Relaxed structures: Fd-3m HfW2(110) on Fm-3m Ag(111)

2 cells of HfW2(110) on 11 of Ag(111), with [001] along [2-31]; the film is strained by +2.4% and −4.0% in the plane and +0.5% along its normal. The learned potential PET-MAD placed the film on the substrate, for up to three pairs of terminations. DFT then relaxed up to 6 Å on each side of the interface, with the rest of the substrate held and the rest of the film rigid, and the same atoms of each slab alone.

The interface (55 Ag, 20 Hf and 40 W atoms), relaxed in r2SCAN+rVV10:
115
Lattice="-1.4434 7.5003 0 -10.1041 -2.5001 0 0 0 38.4" pbc="T T F"
Ag -10.103 -0.834 7.381
Ag -7.216 -0.834 7.381
Ag -4.329 -0.834 7.381
Ag -8.659 1.666 7.381
Ag -5.772 1.666 7.381
Ag -2.886 1.666 7.381
Ag -10.103 4.166 7.381
Ag -7.216 4.166 7.381
Ag -4.329 4.166 7.381
Ag -1.442 4.166 7.381
Ag -2.886 6.666 7.381
Ag -8.659 -0.004 9.74
Ag -5.773 -0.004 9.74
Ag -2.886 -0.004 9.74
Ag -10.103 2.496 9.74
Ag -7.216 2.496 9.74
Ag -4.329 2.496 9.74
Ag -1.442 2.496 9.74
Ag -8.659 4.996 9.74
Ag -5.773 4.996 9.74
Ag -2.886 4.996 9.74
Ag -1.442 7.497 9.74
Ag -8.661 -1.667 12.09
Ag -10.104 0.833 12.09
Ag -7.217 0.833 12.09
Ag -4.33 0.833 12.09
Ag -1.443 0.833 12.09
Ag -8.661 3.333 12.09
Ag -5.774 3.333 12.09
Ag -2.887 3.333 12.09
Ag -7.217 5.834 12.09
Ag -4.33 5.834 12.09
Ag -1.443 5.834 12.09
Ag -7.208 -0.883 14.402
Ag -4.328 -0.855 14.405
Ag -10.126 -0.844 14.431
Ag -5.701 1.597 14.412
Ag -2.874 1.753 14.446
Ag -7.187 4.074 14.385
Ag -4.322 4.158 14.432
Ag -1.428 4.237 14.408
Ag -2.922 6.762 14.43
Ag -8.686 1.64 14.566
Ag -10.168 4.164 14.552
Ag -8.674 -0.366 16.729
Ag -6.915 2.285 16.739
Ag -1.354 2.769 16.732
Ag -8.529 4.756 16.703
Ag -5.761 5.03 16.74
Ag -2.9 5.218 16.664
Ag -3.15 0.262 16.751
Ag -5.874 -0.254 16.857
Ag -4.175 2.881 17.13
Ag -0.42 0.042 17.484
Ag -9.592 2.375 17.472
W -7.508 0.586 19.097
W -4.979 1.131 19.147
W -2.441 1.735 19.123
W -10.036 -0.073 19.179
Hf -6.798 3.651 19.221
Hf -1.735 4.847 19.245
Hf -4.593 6.171 19.199
Hf -9.69 4.974 19.259
W -5.89 -1.003 20.394
W -0.831 0.219 20.435
W -9.13 2.098 20.431
W -4.075 3.313 20.387
Hf -8.585 -0.694 21.798
Hf -3.533 0.537 21.784
Hf -6.423 1.776 21.782
Hf -1.381 3.012 21.796
W -10.756 3.657 21.798
W -8.228 4.293 21.786
W -5.701 4.905 21.761
W -3.178 5.52 21.785
W -5.879 -1.025 23.132
W -0.831 0.221 23.148
W -9.13 2.094 23.145
W -4.082 3.34 23.132
W -10.032 -0.093 24.491
W -7.507 0.532 24.491
W -4.98 1.157 24.491
W -2.455 1.782 24.491
Hf -6.784 3.656 24.492
Hf -9.672 4.909 24.491
Hf -1.732 4.906 24.492
Hf -4.62 6.159 24.491
W -5.883 -1.03 25.835
W -0.831 0.22 25.835
W -9.13 2.094 25.834
W -4.078 3.345 25.834
Hf -8.594 -0.72 27.206
Hf -3.542 0.53 27.206
Hf -6.418 1.786 27.204
Hf -1.366 3.036 27.204
W -10.754 3.658 27.16
W -8.227 4.282 27.151
W -5.702 4.908 27.16
W -3.175 5.532 27.151
W -5.888 -1.039 28.54
W -0.836 0.211 28.54
W -9.121 2.105 28.541
W -4.069 3.355 28.541
Hf -6.778 3.641 29.802
Hf -9.67 4.924 29.806
Hf -1.726 4.891 29.802
Hf -4.618 6.174 29.806
W -10.028 -0.095 29.937
W -4.976 1.155 29.937
W -7.503 0.528 29.982
W -2.45 1.778 29.982
W -5.813 -1.201 31.016
W -0.761 0.049 31.016
W -9.19 2.266 31.013
W -4.138 3.516 31.013

The strained slab of Fd-3m HfW2(110) alone (20 Hf and 40 W atoms), relaxed in r2SCAN+rVV10:
60
Lattice="-1.4434 7.5003 0 -10.1041 -2.5001 0 0 0 25.6" pbc="T T F"
W -10.034 -0.094 6.926
W -7.506 0.527 6.861
W -4.982 1.157 6.926
W -2.454 1.777 6.861
Hf -6.78 3.57 6.959
Hf -1.728 4.82 6.959
Hf -9.679 4.988 6.96
Hf -4.627 6.238 6.96
W -5.892 -1.023 8.123
W -0.84 0.227 8.123
W -9.124 2.08 8.123
W -4.072 3.331 8.123
Hf -8.587 -0.699 9.485
Hf -3.535 0.551 9.485
Hf -6.429 1.756 9.486
Hf -1.377 3.006 9.486
W -10.756 3.654 9.478
W -8.23 4.279 9.494
W -5.704 4.904 9.478
W -3.178 5.529 9.494
W -5.883 -1.038 10.855
W -0.831 0.212 10.855
W -9.133 2.095 10.855
W -4.081 3.345 10.855
W -10.034 -0.096 12.197
W -7.508 0.528 12.196
W -4.982 1.154 12.197
W -2.456 1.778 12.196
Hf -6.786 3.653 12.197
Hf -9.674 4.905 12.197
Hf -1.734 4.903 12.197
Hf -4.622 6.155 12.197
W -5.885 -1.034 13.54
W -0.833 0.216 13.54
W -9.132 2.091 13.54
W -4.08 3.341 13.54
Hf -8.596 -0.724 14.911
Hf -3.544 0.526 14.911
Hf -6.42 1.783 14.909
Hf -1.368 3.033 14.909
W -10.756 3.654 14.865
W -8.229 4.279 14.856
W -5.704 4.904 14.865
W -3.177 5.529 14.856
W -5.889 -1.042 16.245
W -0.837 0.208 16.245
W -9.122 2.101 16.246
W -4.07 3.351 16.246
Hf -6.78 3.637 17.508
Hf -9.672 4.92 17.511
Hf -1.728 4.887 17.508
Hf -4.62 6.17 17.511
W -10.03 -0.098 17.642
W -4.978 1.152 17.642
W -7.504 0.525 17.687
W -2.452 1.775 17.687
W -5.815 -1.204 18.721
W -0.763 0.046 18.721
W -9.191 2.262 18.718
W -4.139 3.512 18.718

The interface (55 Ag, 20 Hf and 40 W atoms), relaxed in r2SCAN+rVV10:
115
Lattice="-1.4434 7.5003 0 -10.1041 -2.5001 0 0 0 38.4" pbc="T T F"
Ag -10.103 -0.834 7.166
Ag -7.216 -0.834 7.166
Ag -4.329 -0.834 7.166
Ag -8.659 1.666 7.166
Ag -5.772 1.666 7.166
Ag -2.886 1.666 7.166
Ag -10.103 4.166 7.166
Ag -7.216 4.166 7.166
Ag -4.329 4.166 7.166
Ag -1.442 4.166 7.166
Ag -2.886 6.666 7.166
Ag -8.659 -0.004 9.525
Ag -5.773 -0.004 9.525
Ag -2.886 -0.004 9.525
Ag -10.103 2.496 9.525
Ag -7.216 2.496 9.525
Ag -4.329 2.496 9.525
Ag -1.442 2.496 9.525
Ag -8.659 4.996 9.525
Ag -5.773 4.996 9.525
Ag -2.886 4.996 9.525
Ag -1.442 7.497 9.525
Ag -8.661 -1.667 11.875
Ag -10.104 0.833 11.875
Ag -7.217 0.833 11.875
Ag -4.33 0.833 11.875
Ag -1.443 0.833 11.875
Ag -8.661 3.333 11.875
Ag -5.774 3.333 11.875
Ag -2.887 3.333 11.875
Ag -7.217 5.834 11.875
Ag -4.33 5.834 11.875
Ag -1.443 5.834 11.875
Ag -10.15 -0.698 14.068
Ag -2.946 1.595 14.143
Ag -5.753 1.682 14.137
Ag -9.939 4.033 14.107
Ag -7.259 -0.906 14.235
Ag -3.099 6.589 14.157
Ag -8.572 1.671 14.284
Ag -7.153 4.186 14.338
Ag -1.469 4.211 14.376
Ag -4.314 4.117 14.537
Ag -4.479 -0.827 15.046
Ag -11.446 4.99 15.935
Ag -6.75 0.661 16.464
Ag -1.72 2.07 16.514
Ag -9.321 0.346 16.615
Ag -4.36 1.761 16.617
Ag -5.91 4.296 16.902
Ag -8.742 5.298 16.87
Ag -10.904 2.631 17.015
Ag -3.8 6.619 16.975
Ag -8.14 2.524 17.863
Ag -3.17 3.813 17.911
W -5.007 -0.546 18.122
W -10.093 -1.663 18.363
Hf -7.703 -0.238 19.436
Hf -5.547 2.28 19.428
W -9.88 4.147 19.36
W -7.365 4.804 19.382
W -4.835 5.432 19.394
W -2.304 6.057 19.415
Hf -10.603 1.007 19.477
Hf -2.68 1.025 19.452
W -5.019 -0.462 20.749
W -8.276 2.665 20.721
W -3.225 3.924 20.737
W -10.06 -1.736 20.835
W -9.162 0.464 22.117
W -6.641 1.091 22.086
W -4.118 1.715 22.095
W -1.595 2.343 22.119
Hf -10.964 2.945 22.093
Hf -5.919 4.204 22.085
Hf -8.786 5.441 22.091
Hf -3.76 6.69 22.099
W -5.015 -0.48 23.449
W -10.064 -1.733 23.472
W -8.262 2.649 23.457
W -3.216 3.899 23.465
Hf -7.722 -0.168 24.808
Hf -10.61 1.085 24.808
Hf -2.67 1.082 24.808
Hf -5.558 2.335 24.808
W -9.888 4.208 24.807
W -7.362 4.834 24.808
W -4.836 5.458 24.807
W -2.309 6.084 24.808
W -10.068 -1.725 26.14
W -5.016 -0.475 26.14
W -8.263 2.65 26.146
W -3.211 3.9 26.146
W -9.162 0.484 27.489
W -6.655 1.109 27.488
W -4.11 1.734 27.489
W -1.603 2.359 27.488
Hf -10.964 2.956 27.527
Hf -5.912 4.206 27.527
Hf -8.792 5.432 27.502
Hf -3.74 6.682 27.502
W -10.049 -1.713 28.791
W -4.997 -0.463 28.791
W -8.276 2.651 28.946
W -3.224 3.901 28.946
Hf -7.696 -0.243 30.081
Hf -10.622 1.023 30.08
Hf -2.644 1.007 30.081
Hf -5.57 2.273 30.08
W -7.367 4.821 30.127
W -2.315 6.071 30.127
W -9.865 4.183 30.227
W -4.813 5.434 30.227
W -10.067 -1.644 31.261
W -5.015 -0.394 31.261

The strained slab of Fd-3m HfW2(110) alone (20 Hf and 40 W atoms), relaxed in r2SCAN+rVV10:
60
Lattice="-1.4434 7.5003 0 -10.1041 -2.5001 0 0 0 25.92" pbc="T T F"
W -10.101 -1.715 6.457
W -5.049 -0.465 6.457
W -9.876 4.146 7.519
W -4.824 5.396 7.519
Hf -10.642 0.998 7.649
Hf -5.59 2.248 7.649
W -7.38 4.81 7.603
W -2.329 6.06 7.603
Hf -7.741 -0.292 7.674
Hf -2.689 0.958 7.674
W -8.289 2.649 8.841
W -3.237 3.899 8.841
W -10.075 -1.769 8.953
W -5.023 -0.519 8.953
Hf -10.973 2.925 10.234
Hf -5.921 4.175 10.234
W -9.186 0.431 10.267
W -6.666 1.065 10.259
W -4.134 1.681 10.267
W -1.614 2.316 10.259
Hf -8.811 5.405 10.255
Hf -3.759 6.655 10.255
W -10.076 -1.761 11.622
W -5.024 -0.511 11.622
W -8.277 2.626 11.606
W -3.225 3.876 11.606
Hf -7.733 -0.192 12.961
Hf -10.622 1.061 12.96
Hf -2.681 1.058 12.961
Hf -5.569 2.311 12.96
W -9.899 4.184 12.96
W -7.373 4.81 12.96
W -4.847 5.434 12.96
W -2.321 6.06 12.96
W -10.079 -1.749 14.292
W -5.027 -0.499 14.292
W -8.274 2.626 14.298
W -3.222 3.876 14.298
W -9.173 0.46 15.642
W -6.666 1.085 15.641
W -4.121 1.71 15.642
W -1.614 2.335 15.641
Hf -10.975 2.932 15.68
Hf -5.923 4.182 15.68
Hf -8.804 5.407 15.654
Hf -3.752 6.657 15.654
W -10.06 -1.737 16.943
W -5.008 -0.487 16.943
W -8.287 2.627 17.098
W -3.235 3.877 17.098
Hf -7.708 -0.268 18.233
Hf -10.633 0.998 18.233
Hf -2.656 0.982 18.233
Hf -5.581 2.248 18.233
W -7.378 4.796 18.28
W -2.326 6.047 18.28
W -9.876 4.159 18.38
W -4.824 5.409 18.38
W -10.078 -1.668 19.413
W -5.026 -0.418 19.413

The interface (55 Ag, 20 Hf and 40 W atoms), relaxed in r2SCAN+rVV10:
115
Lattice="-1.4434 7.5003 0 -10.1041 -2.5001 0 0 0 38.4" pbc="T T F"
Ag -10.103 -0.834 7.487
Ag -7.216 -0.834 7.487
Ag -4.329 -0.834 7.487
Ag -8.659 1.666 7.487
Ag -5.772 1.666 7.487
Ag -2.886 1.666 7.487
Ag -10.103 4.166 7.487
Ag -7.216 4.166 7.487
Ag -4.329 4.166 7.487
Ag -1.442 4.166 7.487
Ag -2.886 6.666 7.487
Ag -8.659 -0.004 9.846
Ag -5.773 -0.004 9.846
Ag -2.886 -0.004 9.846
Ag -10.103 2.496 9.846
Ag -7.216 2.496 9.846
Ag -4.329 2.496 9.846
Ag -1.442 2.496 9.846
Ag -8.659 4.996 9.846
Ag -5.773 4.996 9.846
Ag -2.886 4.996 9.846
Ag -1.442 7.497 9.846
Ag -8.661 -1.667 12.196
Ag -10.104 0.833 12.196
Ag -7.217 0.833 12.196
Ag -4.33 0.833 12.196
Ag -1.443 0.833 12.196
Ag -8.661 3.333 12.196
Ag -5.774 3.333 12.196
Ag -2.887 3.333 12.196
Ag -7.217 5.834 12.196
Ag -4.33 5.834 12.196
Ag -1.443 5.834 12.196
Ag -7.21 -0.798 14.447
Ag -1.385 4.103 14.424
Ag -4.267 -0.906 14.54
Ag -3.006 1.622 14.507
Ag -5.793 1.76 14.505
Ag -10.186 4.067 14.549
Ag -7.186 4.17 14.546
Ag -9.999 -0.881 14.647
Ag -4.303 4.182 14.606
Ag -2.904 6.783 14.578
Ag -8.642 1.65 14.701
Ag -5.678 0.099 16.586
Ag -1.598 2.431 16.612
Ag -8.765 5.037 16.59
Ag -2.586 5.086 16.642
Ag -7.18 2.587 17.106
Ag -9.984 2.151 17.279
Ag -4.372 2.945 17.286
Ag -2.945 0.226 17.586
Ag -11.49 4.885 17.593
Ag -8.212 -0.167 17.782
Ag -6.221 5.307 17.785
W -5.658 1.101 19.056
W -0.67 2.441 19.064
W -8.763 4.02 19.052
W -3.65 5.191 19.053
W -6.492 -1.187 20.13
W -1.44 0.064 20.143
W -9.026 -1.779 20.176
W -3.956 -0.595 20.175
Hf -8.315 1.359 20.299
Hf -3.253 2.534 20.288
Hf -6.11 3.767 20.294
Hf -1.069 5.097 20.282
W -5.585 0.984 21.574
W -0.532 2.261 21.573
W -8.84 4.142 21.573
W -3.789 5.367 21.569
Hf -7.925 -0.563 22.91
Hf -2.873 0.675 22.913
Hf -6.5 5.69 22.91
Hf -1.449 6.952 22.912
W -9.744 1.948 22.954
W -7.213 2.564 22.951
W -4.682 3.18 22.953
W -2.161 3.815 22.954
W -5.59 1.002 24.28
W -0.537 2.251 24.28
W -8.836 4.126 24.28
W -3.784 5.376 24.28
W -9.017 -1.812 25.622
W -6.491 -1.186 25.623
W -3.965 -0.562 25.622
W -1.439 0.064 25.623
Hf -8.295 1.313 25.623
Hf -3.243 2.563 25.623
Hf -6.131 3.815 25.623
Hf -1.079 5.065 25.623
W -5.592 1.008 26.948
W -0.54 2.258 26.948
W -8.832 4.119 26.949
W -3.78 5.369 26.949
Hf -7.936 -0.585 28.32
Hf -2.884 0.665 28.32
W -9.738 1.937 28.317
W -7.213 2.564 28.319
W -4.686 3.188 28.317
W -2.16 3.814 28.319
Hf -6.489 5.711 28.32
Hf -1.437 6.961 28.32
W -5.572 1.016 29.722
W -0.52 2.266 29.722
W -8.847 4.112 29.72
W -3.795 5.362 29.72
Hf -8.27 1.259 30.819
Hf -3.218 2.509 30.819
Hf -6.155 3.866 30.817
Hf -1.103 5.116 30.817
W -9.009 -1.806 30.939
W -6.491 -1.18 30.852
W -3.957 -0.556 30.939
W -1.439 0.07 30.852

The strained slab of Fd-3m HfW2(110) alone (20 Hf and 40 W atoms), relaxed in r2SCAN+rVV10:
60
Lattice="-1.4434 7.5003 0 -10.1041 -2.5001 0 0 0 25.6" pbc="T T F"
W -5.652 1.142 6.866
W -0.601 2.392 6.866
W -8.756 3.971 6.866
W -3.704 5.221 6.866
W -9.009 -1.819 7.94
W -6.483 -1.194 7.949
W -3.957 -0.569 7.94
W -1.431 0.056 7.949
Hf -8.295 1.308 8.086
Hf -3.243 2.558 8.086
Hf -6.114 3.805 8.086
Hf -1.062 5.055 8.086
W -5.578 0.991 9.345
W -0.526 2.241 9.345
W -8.831 4.122 9.345
W -3.779 5.372 9.345
Hf -7.918 -0.574 10.691
Hf -2.866 0.676 10.691
W -9.73 1.931 10.738
W -7.205 2.557 10.732
W -4.678 3.181 10.738
W -2.152 3.807 10.732
Hf -6.491 5.687 10.691
Hf -1.439 6.937 10.691
W -5.581 0.994 12.061
W -0.529 2.244 12.061
W -8.828 4.119 12.06
W -3.776 5.369 12.06
W -9.009 -1.819 13.403
W -6.483 -1.194 13.403
W -3.957 -0.569 13.403
W -1.431 0.056 13.403
Hf -8.287 1.305 13.404
Hf -3.235 2.555 13.404
Hf -6.123 3.808 13.403
Hf -1.071 5.058 13.403
W -5.584 1 14.729
W -0.532 2.251 14.729
W -8.824 4.112 14.73
W -3.772 5.362 14.73
Hf -7.928 -0.592 16.101
Hf -2.875 0.658 16.101
W -9.73 1.93 16.098
W -7.204 2.557 16.1
W -4.678 3.18 16.098
W -2.152 3.807 16.1
Hf -6.481 5.704 16.101
Hf -1.429 6.954 16.101
W -5.564 1.008 17.503
W -0.512 2.258 17.503
W -8.838 4.104 17.501
W -3.786 5.354 17.501
W -6.483 -1.188 18.632
W -1.431 0.063 18.632
Hf -8.262 1.252 18.6
Hf -3.21 2.502 18.6
Hf -6.147 3.858 18.597
Hf -1.095 5.108 18.597
W -9.001 -1.813 18.72
W -3.949 -0.563 18.72
